Relaxed crystal structures

Na2SrTi3Se6 (C2/m), relaxed in revTPSS:
{"group": "C2/m", "cell": {"a": 19.875, "b": 3.835, "c": 7.253, "beta": 107.98}, "sites": [["Sr", "2a", 0, 0, 0], ["Na", "4i", 0.332, 0, 0.0044], ["Ti", "2d", 0, 0.5, 0.5], ["Ti", "4i", 0.176, 0, 0.5009], ["Se", "4i", 0.9179, 0, 0.2908], ["Se", "4i", 0.5921, 0, 0.2919], ["Se", "4i", 0.2534, 0, 0.2772]]}
